Relaxed structures from a DFT study of interstitial H in amorphous In-Ga-Zn oxide (In:Ga:Zn = 1:1:2)

They can include metastable forms and reference structures, such as a clean host or a free molecule. Learned potentials proposed many of the starting structures, and made any amorphous part.

A periodic cell (Ga18HIn18O90Zn36, charge +1), relaxed in HSE06:
163
Lattice="12.8336 0 0 0 12.8336 0 0 0 12.8336" pbc="T T T"
O 3.033 7.163 0.026
O 11.486 5.418 0.137
O 8.136 5.958 0.097
O 7.65 9.468 0.112
O 2.365 12.544 0.088
Zn 8.586 11.459 0.162
Zn 5.571 0.098 0.588
O 7.483 0.08 0.669
O 12.346 0.007 0.882
Zn 8.286 7.625 0.928
Ga 8.264 1.736 1.13
O 10.205 7.916 1.138
O 4.197 1.783 1.165
O 0.658 7.154 1.158
O 10.098 10.764 1.238
Zn 3.164 11.079 1.246
O 1.616 10.029 1.318
Ga 2.488 1.015 1.427
O 10.065 1.448 1.386
O 1.319 2.378 1.447
Ga 2.204 6.176 1.418
O 5.525 4.764 1.454
Zn 6.409 9.772 1.563
O 4.975 11.348 1.68
O 5.331 8.142 1.824
In 11.658 6.527 1.923
Zn 4.224 3.496 2.214
In 10.842 12.51 2.225
Zn 10.389 9.31 2.497
O 2.648 4.779 2.606
O 7.864 2.246 2.848
Zn 0.807 3.56 2.82
In 6.288 6.074 2.807
O 7.834 7.38 2.798
Zn 1.06 8.808 2.827
O 2.561 7.474 2.985
O 2.636 12.811 2.972
O 12.262 5.012 3.195
O 11.991 8.456 3.174
Ga 4.221 8.212 3.299
O 6.898 10.457 3.308
Ga 5.231 11.173 3.557
O 9.257 12.453 3.598
Zn 1.099 11.908 3.651
O 12.154 12.51 3.857
O 4.652 2.803 4.046
Zn 6.556 2.949 3.992
O 4.043 9.86 4.042
O 4.847 6.711 4.232
O 9.401 9.457 4.192
Ga 8.39 10.996 4.222
Zn 3.735 0.951 4.306
In 9.098 1.526 4.431
O 7.034 4.917 4.446
O 1.046 10.136 4.404
In 2.946 5.77 4.469
Ga 8.451 7.881 4.456
O 0.722 3.277 4.739
O 5.238 12.548 4.701
Zn 11.946 9.513 4.828
O 9.741 6.583 4.86
Ga 12.616 4.83 5.02
Ga 8.808 5.04 5.188
O 9.335 3.351 5.332
O 1.113 6.15 5.298
Zn 2.651 10.004 5.492
O 7.238 1.576 5.572
Ga 11.722 12.611 5.647
O 7.101 7.853 5.675
O 7.773 11.409 5.928
O 3.078 1.516 5.994
Ga 6.531 12.796 6.017
O 10.303 0.841 6.051
O 11.15 10.895 6.113
Zn 1.25 2.145 6.196
O 3.791 5.036 6.223
In 4.391 3.003 6.288
In 6.153 5.927 6.293
O 12.165 8.232 6.32
O 2.743 8.224 6.395
O 0.417 0.346 6.512
Ga 1.02 7.485 6.537
O 11.685 5.012 6.576
Zn 10.785 6.766 6.552
O 2.888 11.487 6.738
Zn 7.918 2.974 6.829
O 8.175 5.386 6.908
Zn 7.054 9.356 6.899
O 6.133 3.777 7.074
Zn 9.422 11.333 7.217
O 5.178 9.753 7.306
Zn 11.937 9.815 7.55
Ga 4.142 8.26 7.662
Ga 4.405 11.382 7.708
Ga 1.428 12.17 7.693
O 5.742 12.658 7.664
O 1.423 3.398 7.788
O 8.715 9.631 7.774
Zn 10.343 1.51 7.904
Zn 2.85 4.733 7.943
O 5.349 6.913 7.954
Zn 12.509 4.122 8.123
O 0.78 6.987 8.264
O 0.68 10.626 8.257
O 10.112 6.734 8.429
O 8.95 2.856 8.46
O 3.977 3.051 8.46
O 9.949 12.508 8.65
In 8.966 4.981 8.797
O 11.79 2.354 8.879
O 1.718 0.415 9.205
Zn 2.354 2.303 9.173
In 5.774 3.543 9.242
O 3.286 8.51 9.283
O 11.412 9.161 9.296
In 9.287 8.539 9.362
O 4.115 11.627 9.529
O 2.971 5.654 9.627
In 11.868 7.097 9.645
Ga 2.037 7.215 9.559
O 6.751 1.803 9.82
O 7.099 5.021 9.813
Zn 6.161 6.773 9.789
In 5.879 12.808 9.859
Zn 12.806 1.073 9.973
O 12.385 5.091 9.962
O 7.33 8.308 10.104
Zn 0.14 10.316 10.086
Ga 10.392 12.233 10.396
Zn 11.414 3.491 10.517
Zn 3.611 10.002 10.509
O 7.059 11.216 10.515
H 8.036 11.236 10.476
In 8.555 2.386 10.666
O 9.651 4.247 10.698
O 12.237 12.143 10.712
Zn 2.902 0.044 10.921
O 0.819 7.339 10.946
O 2.553 2.094 11.135
O 10.184 7.556 11.073
O 9.877 0.936 11.291
Ga 6.722 9.529 11.288
O 1.852 10.302 11.262
O 9.505 10.82 11.25
O 5.005 3.81 11.356
O 4.838 0.346 11.631
O 12.501 2.319 11.584
In 3.593 5.378 11.559
O 5.414 6.448 11.61
O 4.985 9.536 11.81
Zn 0.205 5.577 11.877
Zn 4.31 2.184 12.025
Zn 9.83 5.726 12.06
O 12.4 9.683 12.167
In 10.456 9.238 12.337
Zn 1.299 2.923 12.406
In 6.639 4.71 12.418
O 7.725 2.862 12.578
O 1.883 4.821 12.641
In 1.355 8.588 12.557
In 0.501 11.498 12.63
Zn 11.289 1.394 12.732
Zn 4.82 7.871 12.795

A periodic cell (Ga18HIn18O90Zn36, charge +1), relaxed in r2SCAN:
163
Lattice="12.8336 0 0 0 12.8336 0 0 0 12.8336" pbc="T T T"
O 2.242 12.58 0.027
O 11.448 5.363 0.149
O 8.097 5.947 0.135
O 3.041 7.175 0.081
Zn 4.864 7.906 0.096
O 7.799 9.361 0.059
Zn 5.645 12.657 0.32
Zn 11.834 1.654 0.514
O 7.583 12.739 0.673
Zn 8.119 7.632 1.026
Ga 8.337 1.694 1.117
O 3.74 2.018 1.135
O 12.471 12.708 1.141
O 0.63 7.1 1.204
O 10.127 7.844 1.213
Zn 3.094 11.172 1.297
Ga 2.179 1.059 1.393
O 10.145 1.409 1.402
O 0.843 2.362 1.372
O 1.629 10.019 1.357
O 9.905 10.678 1.379
Zn 7.909 10.848 1.404
O 5.538 4.618 1.469
Ga 2.215 6.195 1.482
O 4.872 11.549 1.644
O 5.426 7.794 1.899
In 11.598 6.492 1.959
Zn 4.134 3.513 2.267
In 10.771 12.396 2.25
Zn 10.405 9.207 2.581
O 2.548 4.753 2.655
O 7.875 2.199 2.813
Zn 0.735 3.609 2.826
In 6.288 5.99 2.804
O 2.477 0.037 2.927
O 7.966 7.154 2.877
Zn 1.092 8.781 2.859
O 2.602 7.458 3.026
O 7.078 10.53 3.112
O 12.025 8.416 3.22
O 12.16 4.984 3.254
Ga 4.327 8.13 3.309
Ga 5.353 11.097 3.361
Zn 1.019 11.862 3.593
O 9.196 12.442 3.628
Zn 6.534 2.906 3.938
O 12.068 12.378 3.903
O 4.64 2.742 4.047
O 4.182 9.807 4.002
Zn 3.718 0.862 4.245
O 4.857 6.622 4.348
O 9.421 9.406 4.282
Ga 8.425 10.95 4.3
In 9.099 1.537 4.437
O 1.077 10.111 4.411
O 7.027 4.829 4.466
In 2.912 5.76 4.526
Ga 8.471 7.816 4.489
O 5.244 12.453 4.591
O 0.706 3.289 4.745
Zn 11.966 9.509 4.841
O 9.777 6.549 4.939
Ga 12.565 4.822 5.078
Ga 8.787 5.025 5.229
O 1.06 6.153 5.318
O 9.323 3.337 5.398
Zn 2.737 9.991 5.408
O 7.214 1.537 5.562
O 7.07 7.872 5.65
Ga 11.695 12.573 5.688
O 3.054 1.442 5.95
O 10.312 0.867 6.031
O 7.707 11.331 5.961
Ga 6.459 12.76 5.956
O 11.102 10.849 6.125
Zn 1.246 2.126 6.161
In 4.377 2.937 6.279
O 3.755 4.985 6.27
In 6.078 5.907 6.258
O 12.165 8.229 6.343
O 2.755 8.216 6.381
O 0.396 0.347 6.513
Zn 10.784 6.774 6.616
Ga 1.022 7.492 6.562
O 11.651 4.993 6.653
O 2.902 11.47 6.677
Zn 7.874 2.931 6.849
Zn 7.032 9.403 6.776
O 8.117 5.427 6.926
O 6.112 3.75 7.089
Zn 9.392 11.282 7.225
O 5.192 9.726 7.4
Zn 11.975 9.823 7.536
Ga 1.45 12.17 7.648
O 5.695 12.641 7.626
Ga 4.114 8.243 7.683
Ga 4.37 11.351 7.714
O 1.382 3.379 7.764
Zn 10.402 1.557 7.852
O 8.545 9.697 7.932
Zn 2.82 4.702 7.974
O 5.338 6.904 7.978
Zn 12.484 4.102 8.185
O 0.74 10.604 8.204
O 0.788 6.944 8.283
O 8.982 2.874 8.437
O 3.939 2.988 8.448
O 10.086 6.821 8.468
O 10.21 12.466 8.473
In 8.943 5.042 8.799
O 11.766 2.348 8.976
Zn 2.292 2.287 9.138
O 1.695 0.394 9.191
H 6.905 9.038 9.245
In 5.721 3.55 9.25
O 3.268 8.495 9.313
O 11.536 9.159 9.302
In 9.406 8.769 9.502
O 4.046 11.612 9.536
Ga 2.031 7.181 9.593
O 2.995 5.627 9.656
In 11.853 7.065 9.679
O 6.735 1.804 9.755
O 7.071 5.035 9.844
Zn 6.023 6.719 9.811
In 5.803 12.828 9.819
Zn 12.813 1.073 10.032
O 12.381 5.056 10.014
O 7.117 8.522 10.043
Zn 0.227 10.285 10.034
Ga 10.511 12.11 10.215
In 8.565 2.383 10.577
Zn 11.378 3.496 10.63
Zn 3.572 9.99 10.552
O 9.618 4.269 10.716
O 12.294 12.108 10.727
Zn 2.832 0.073 10.918
O 6.899 11.411 10.853
O 0.806 7.308 10.982
O 9.612 10.631 10.963
O 9.589 0.647 11.124
O 2.479 2.126 11.084
O 10.129 7.579 11.109
O 1.779 10.225 11.262
O 4.986 3.808 11.364
Ga 6.639 9.718 11.494
O 4.763 0.447 11.616
In 3.608 5.424 11.622
O 5.431 6.493 11.649
O 12.444 2.276 11.657
Zn 8.397 12.137 11.803
Zn 0.189 5.595 11.945
O 4.886 9.54 11.901
Zn 4.194 2.244 12.099
Zn 9.787 5.769 12.101
Zn 1.299 3.015 12.324
In 6.645 4.652 12.431
O 12.29 9.623 12.365
O 7.747 2.742 12.544
In 10.286 9.265 12.47
In 1.302 8.562 12.615
In 0.435 11.435 12.636
O 1.882 4.829 12.676

A periodic cell (Ga18HIn18O90Zn36, charge +1), relaxed in HSE06:
163
Lattice="12.8336 0 0 0 12.8336 0 0 0 12.8336" pbc="T T T"
O 2.23 12.586 0.034
O 11.449 5.377 0.149
O 8.089 5.943 0.103
O 3.029 7.173 0.067
Zn 4.853 7.898 0.088
O 7.798 9.362 0.061
Zn 5.645 12.669 0.343
Zn 11.847 1.643 0.514
O 7.585 12.737 0.67
Zn 8.136 7.613 1.016
Ga 8.341 1.691 1.121
O 3.739 2.029 1.129
O 12.457 12.691 1.137
O 0.633 7.099 1.187
O 10.136 7.845 1.209
O 1.634 10.011 1.338
Zn 3.086 11.184 1.285
Ga 2.189 1.066 1.398
O 10.145 1.394 1.386
O 0.85 2.358 1.368
O 9.909 10.678 1.386
Zn 7.914 10.841 1.409
O 5.575 4.61 1.511
Ga 2.219 6.208 1.476
O 4.858 11.564 1.662
In 11.611 6.503 1.944
O 5.401 7.782 1.898
In 10.763 12.397 2.248
Zn 4.139 3.515 2.271
O 2.556 4.77 2.649
Zn 10.397 9.2 2.586
O 7.886 2.18 2.82
Zn 0.728 3.617 2.815
In 6.274 6.012 2.826
O 2.47 0.062 2.938
O 7.948 7.165 2.874
Zn 1.095 8.802 2.851
O 2.595 7.462 3.021
O 7.073 10.551 3.116
O 12.167 5.009 3.246
O 12.03 8.428 3.21
Ga 4.314 8.134 3.306
Ga 5.348 11.101 3.369
Zn 1.012 11.89 3.608
O 9.204 12.439 3.639
Zn 6.554 2.927 3.932
O 12.049 12.365 3.9
O 4.66 2.745 4.047
O 4.186 9.806 4.002
Zn 3.738 0.871 4.252
O 9.4 9.403 4.275
Ga 8.421 10.952 4.3
O 4.846 6.636 4.351
O 1.092 10.128 4.406
In 9.086 1.521 4.454
O 7.021 4.851 4.475
In 2.917 5.768 4.516
Ga 8.463 7.812 4.488
O 5.246 12.443 4.609
O 0.684 3.281 4.729
Zn 11.997 9.511 4.841
O 9.76 6.549 4.945
Ga 12.575 4.825 5.064
Ga 8.781 5.025 5.229
O 1.078 6.143 5.321
O 9.296 3.333 5.376
Zn 2.742 9.994 5.419
O 7.219 1.517 5.576
O 7.076 7.859 5.661
Ga 11.687 12.571 5.685
O 3.068 1.469 5.948
O 10.324 0.879 6.028
O 7.708 11.322 5.963
Ga 6.46 12.748 5.972
Zn 1.249 2.129 6.147
O 11.105 10.846 6.129
In 4.377 2.96 6.269
O 3.748 4.986 6.254
In 6.095 5.908 6.277
O 12.178 8.223 6.336
O 2.748 8.221 6.396
O 0.406 0.332 6.483
O 11.663 4.993 6.636
Zn 10.786 6.765 6.617
Ga 1.026 7.478 6.563
O 2.905 11.469 6.699
Zn 7.868 2.936 6.844
Zn 7.027 9.395 6.785
O 8.122 5.411 6.931
O 6.104 3.754 7.082
Zn 9.392 11.261 7.232
O 5.185 9.724 7.409
Zn 11.99 9.811 7.531
Ga 1.444 12.175 7.645
O 5.704 12.623 7.644
Ga 4.112 8.241 7.689
Ga 4.37 11.348 7.733
O 1.388 3.378 7.759
Zn 10.386 1.548 7.865
Zn 2.823 4.704 7.97
O 5.335 6.904 7.975
O 8.539 9.681 7.953
Zn 12.492 4.101 8.177
O 0.727 10.623 8.213
O 0.781 6.947 8.284
O 8.962 2.868 8.445
O 3.952 3.014 8.445
O 10.085 6.801 8.478
O 10.202 12.455 8.478
In 8.937 5.028 8.8
O 11.765 2.349 8.967
Zn 2.315 2.276 9.117
O 1.687 0.401 9.182
In 5.729 3.545 9.248
O 3.259 8.491 9.311
H 6.941 9.036 9.253
O 11.533 9.146 9.294
In 9.419 8.759 9.505
O 4.049 11.617 9.549
Ga 2.019 7.184 9.593
O 2.982 5.637 9.656
In 11.848 7.063 9.678
O 6.718 1.802 9.774
O 7.065 5.032 9.809
Zn 6.039 6.718 9.82
In 5.81 12.818 9.832
Zn 12.807 1.075 10.035
O 12.371 5.066 10.012
Zn 0.216 10.296 10.038
O 7.129 8.518 10.051
Ga 10.502 12.11 10.219
In 8.545 2.385 10.584
Zn 11.381 3.494 10.612
Zn 3.569 9.982 10.553
O 9.61 4.25 10.706
O 12.281 12.112 10.737
O 6.909 11.401 10.838
Zn 2.837 0.08 10.921
O 0.795 7.32 10.975
O 9.621 10.629 10.975
O 9.566 0.65 11.101
O 2.487 2.119 11.073
O 10.137 7.591 11.109
O 1.774 10.226 11.269
O 4.994 3.817 11.374
Ga 6.65 9.715 11.492
O 4.774 0.442 11.622
In 3.605 5.422 11.605
O 12.444 2.282 11.655
O 5.42 6.476 11.652
Zn 8.395 12.133 11.801
Zn 0.193 5.604 11.944
O 4.899 9.53 11.89
Zn 4.198 2.241 12.088
Zn 9.789 5.755 12.092
Zn 1.306 3.007 12.316
O 12.289 9.631 12.367
In 6.631 4.642 12.47
In 10.294 9.267 12.473
O 7.745 2.744 12.555
In 1.292 8.564 12.607
In 0.433 11.433 12.641
O 1.889 4.827 12.656

A periodic cell (Ga18HIn18O90Zn36, charge +1), relaxed in r2SCAN:
163
Lattice="12.8336 0 0 0 12.8336 0 0 0 12.8336" pbc="T T T"
O 7.851 9.4 0.026
O 2.268 12.542 0.028
O 3.039 7.215 0.052
Zn 4.877 7.943 0.069
O 11.453 5.337 0.159
O 8.107 5.952 0.189
Zn 11.851 1.656 0.506
Zn 5.375 0.217 0.681
O 7.399 0.08 0.882
Zn 8.104 7.664 1.039
O 3.975 1.826 1.125
O 12.455 12.719 1.12
Ga 8.347 1.826 1.196
O 0.629 7.083 1.176
O 10.129 7.839 1.205
O 0.985 2.349 1.349
O 1.569 10.011 1.336
O 9.875 10.703 1.338
Zn 3.096 11.071 1.26
Ga 2.273 1.017 1.384
O 10.147 1.432 1.385
Ga 2.236 6.196 1.446
Zn 7.859 10.888 1.371
O 5.561 4.603 1.461
O 4.826 11.524 1.688
O 5.419 7.787 1.878
In 11.602 6.485 1.96
Zn 4.197 3.459 2.237
In 10.754 12.403 2.238
O 2.605 4.726 2.599
Zn 10.378 9.22 2.557
Zn 0.801 3.596 2.804
In 6.305 5.986 2.791
O 7.939 2.34 2.882
O 7.947 7.199 2.894
Zn 1.088 8.758 2.861
O 2.483 0.055 2.955
O 2.597 7.437 2.996
O 7.075 10.557 3.103
O 12.203 4.96 3.23
O 12.011 8.425 3.194
Ga 4.323 8.107 3.297
Ga 5.338 11.069 3.393
Zn 1.032 11.845 3.577
O 9.193 12.468 3.627
O 12.081 12.379 3.872
O 4.639 2.717 4.039
Zn 6.535 2.925 4.006
O 4.169 9.773 4.01
Zn 3.722 0.837 4.28
O 4.85 6.599 4.325
O 9.416 9.425 4.264
Ga 8.414 10.968 4.305
O 1.09 10.098 4.398
In 9.116 1.552 4.473
O 7.017 4.847 4.482
In 2.921 5.713 4.493
Ga 8.453 7.844 4.521
O 5.24 12.428 4.623
O 0.782 3.288 4.727
Zn 11.963 9.511 4.825
O 9.76 6.557 4.94
Ga 12.603 4.801 5.056
Ga 8.77 5.04 5.253
O 1.078 6.151 5.285
Zn 2.738 9.968 5.425
O 9.307 3.353 5.453
O 7.206 1.539 5.568
O 7.042 7.873 5.67
Ga 11.73 12.575 5.662
O 10.384 0.908 6.01
O 3.076 1.418 5.984
O 7.742 11.375 5.971
Ga 6.47 12.749 5.975
O 11.14 10.863 6.11
Zn 1.263 2.107 6.158
In 4.377 2.927 6.291
O 3.745 4.965 6.257
In 6.062 5.927 6.259
O 12.177 8.216 6.312
O 2.759 8.203 6.394
O 0.418 0.337 6.515
Ga 1.032 7.477 6.545
O 11.683 4.967 6.625
Zn 10.819 6.754 6.584
O 2.879 11.434 6.718
Zn 7.856 2.932 6.86
O 8.09 5.447 6.944
Zn 7.039 9.311 6.955
O 6.105 3.747 7.099
Zn 9.419 11.276 7.199
O 5.176 9.718 7.362
Zn 11.927 9.779 7.538
O 5.698 12.629 7.648
Ga 4.125 8.229 7.701
O 8.757 9.563 7.713
Ga 4.371 11.337 7.723
Ga 1.424 12.136 7.676
Zn 10.405 1.586 7.827
O 1.383 3.348 7.767
Zn 2.808 4.692 7.963
O 5.326 6.874 7.998
Zn 12.497 4.1 8.184
O 0.774 6.915 8.259
O 0.658 10.611 8.252
O 8.97 2.872 8.445
O 10.123 6.729 8.44
O 3.937 2.989 8.46
O 10.084 12.534 8.473
In 8.939 5.02 8.792
O 11.755 2.341 8.991
Zn 2.305 2.25 9.131
O 1.692 0.366 9.216
In 5.715 3.57 9.252
O 3.242 8.499 9.309
O 11.476 9.094 9.281
In 9.299 8.567 9.39
O 2.956 5.616 9.64
Ga 2.012 7.179 9.568
O 4.073 11.595 9.558
In 11.852 7.043 9.685
O 6.712 1.802 9.805
Zn 6.181 6.827 9.822
In 5.843 12.776 9.833
O 7.09 5.015 9.878
Zn 12.818 1.063 10.028
O 12.41 5.038 10.015
O 7.275 8.434 10.066
Zn 0.112 10.244 10.069
Ga 10.43 12.212 10.207
In 8.542 2.458 10.571
Zn 11.393 3.501 10.64
Zn 3.563 9.965 10.566
O 9.64 4.282 10.724
O 9.591 10.572 10.739
H 8.625 10.834 10.655
O 12.194 12.132 10.732
O 7.143 11.373 10.771
Zn 2.883 0.024 10.922
O 0.798 7.303 10.97
O 2.506 2.082 11.091
O 10.148 7.533 11.102
O 9.461 0.651 11.166
O 1.751 10.235 11.256
O 4.979 3.836 11.356
Ga 6.711 9.609 11.359
O 4.836 0.4 11.646
In 3.619 5.474 11.584
O 5.446 6.508 11.643
O 12.467 2.279 11.661
O 4.959 9.555 11.84
Zn 4.247 2.227 11.993
Zn 0.192 5.587 11.952
Zn 7.995 12.617 11.967
Zn 9.789 5.782 12.123
Zn 1.333 3.018 12.301
O 12.221 9.655 12.26
In 6.641 4.708 12.406
In 10.216 9.231 12.432
O 7.745 2.778 12.56
In 1.252 8.563 12.591
In 0.418 11.446 12.619
O 1.909 4.836 12.653

A periodic cell (Ga18HIn18O90Zn36, charge +1), relaxed in HSE06:
163
Lattice="12.8336 0 0 0 12.8336 0 0 0 12.8336" pbc="T T T"
O 3.029 7.207 0.038
O 7.863 9.396 0.027
O 2.258 12.546 0.033
Zn 4.868 7.928 0.061
O 11.457 5.351 0.158
O 8.103 5.944 0.16
Zn 11.861 1.645 0.501
Zn 5.383 0.214 0.681
O 7.408 0.078 0.87
Zn 8.123 7.639 1.034
O 3.975 1.833 1.122
O 12.441 12.702 1.111
Ga 8.351 1.822 1.198
O 0.634 7.085 1.163
O 10.139 7.838 1.208
Zn 3.093 11.078 1.232
O 0.991 2.344 1.344
O 1.576 10.002 1.315
O 9.882 10.701 1.348
Ga 2.282 1.021 1.389
O 10.145 1.418 1.368
Ga 2.24 6.206 1.441
Zn 7.868 10.879 1.377
O 5.586 4.601 1.494
O 4.811 11.539 1.702
In 11.617 6.492 1.944
O 5.398 7.776 1.878
Zn 4.202 3.461 2.243
In 10.748 12.407 2.235
O 2.61 4.742 2.598
Zn 10.375 9.214 2.567
Zn 0.796 3.601 2.797
In 6.288 6.002 2.813
O 7.948 2.318 2.887
O 7.928 7.201 2.894
Zn 1.093 8.778 2.851
O 2.476 0.086 2.968
O 2.594 7.442 2.991
O 7.068 10.578 3.104
O 12.207 4.983 3.222
O 12.019 8.437 3.189
Ga 4.314 8.112 3.295
Ga 5.332 11.077 3.398
Zn 1.028 11.876 3.594
O 9.204 12.467 3.634
O 12.065 12.368 3.868
O 4.657 2.724 4.042
Zn 6.554 2.935 4.008
O 4.178 9.773 4.012
Zn 3.739 0.849 4.288
O 4.839 6.612 4.327
O 9.389 9.421 4.257
Ga 8.41 10.973 4.301
O 1.109 10.116 4.39
In 9.104 1.538 4.487
O 7.01 4.863 4.491
In 2.925 5.726 4.486
Ga 8.443 7.839 4.517
O 5.242 12.423 4.637
O 0.75 3.277 4.713
Zn 12.001 9.515 4.829
O 9.742 6.558 4.948
Ga 12.608 4.804 5.044
Ga 8.764 5.039 5.251
O 1.093 6.14 5.29
O 9.286 3.35 5.43
Zn 2.746 9.97 5.433
O 7.21 1.526 5.579
O 7.048 7.856 5.683
Ga 11.722 12.573 5.658
O 10.391 0.918 6.007
O 3.087 1.446 5.985
O 7.748 11.379 5.967
Ga 6.471 12.742 5.987
Zn 1.263 2.111 6.147
O 11.143 10.861 6.111
O 3.739 4.969 6.244
In 4.374 2.951 6.284
In 6.075 5.924 6.277
O 12.188 8.213 6.309
O 2.751 8.206 6.408
O 0.428 0.322 6.485
Ga 1.034 7.464 6.548
O 11.691 4.973 6.61
Zn 10.817 6.749 6.586
O 2.881 11.432 6.739
Zn 7.852 2.942 6.854
O 8.094 5.424 6.948
Zn 7.032 9.294 6.966
O 6.095 3.748 7.095
Zn 9.417 11.265 7.202
O 5.168 9.713 7.378
Zn 11.938 9.772 7.537
Ga 4.12 8.225 7.706
O 8.738 9.567 7.746
Ga 4.372 11.332 7.738
Ga 1.418 12.141 7.671
O 5.709 12.609 7.662
Zn 10.39 1.578 7.838
O 1.389 3.351 7.762
Zn 2.813 4.695 7.964
O 5.325 6.877 7.994
Zn 12.504 4.102 8.175
O 0.767 6.923 8.263
O 0.644 10.63 8.259
O 8.953 2.869 8.451
O 3.947 3.014 8.46
O 10.111 6.72 8.451
O 10.086 12.524 8.477
In 8.933 5.01 8.794
O 11.758 2.343 8.978
Zn 2.325 2.243 9.111
O 1.684 0.375 9.204
In 5.723 3.558 9.251
O 3.234 8.493 9.308
O 11.468 9.086 9.276
In 9.3 8.559 9.398
O 2.946 5.628 9.644
Ga 1.999 7.183 9.571
O 4.076 11.599 9.568
In 11.843 7.047 9.683
O 6.702 1.795 9.817
Zn 6.189 6.817 9.833
In 5.849 12.763 9.84
O 7.085 5.005 9.852
Zn 12.812 1.064 10.029
O 12.396 5.053 10.009
O 7.288 8.423 10.081
Zn 0.101 10.255 10.072
Ga 10.425 12.215 10.21
In 8.523 2.466 10.576
Zn 11.397 3.5 10.619
Zn 3.564 9.957 10.566
O 9.634 4.266 10.713
H 8.634 10.827 10.667
O 12.185 12.135 10.741
O 9.595 10.582 10.761
O 7.144 11.37 10.773
Zn 2.886 0.033 10.92
O 0.785 7.314 10.965
O 9.453 0.666 11.143
O 2.515 2.077 11.081
O 10.154 7.546 11.103
O 1.747 10.232 11.264
O 4.987 3.839 11.364
Ga 6.724 9.605 11.363
O 4.846 0.397 11.644
In 3.617 5.465 11.572
O 5.438 6.484 11.649
O 12.466 2.285 11.658
O 4.973 9.54 11.832
Zn 0.197 5.594 11.946
Zn 4.252 2.222 11.987
Zn 8.005 12.618 11.956
Zn 9.792 5.77 12.111
Zn 1.339 3.008 12.294
O 12.217 9.661 12.265
In 6.627 4.698 12.439
In 10.222 9.228 12.44
O 7.743 2.779 12.568
O 1.914 4.832 12.636
In 1.244 8.563 12.584
In 0.417 11.439 12.623
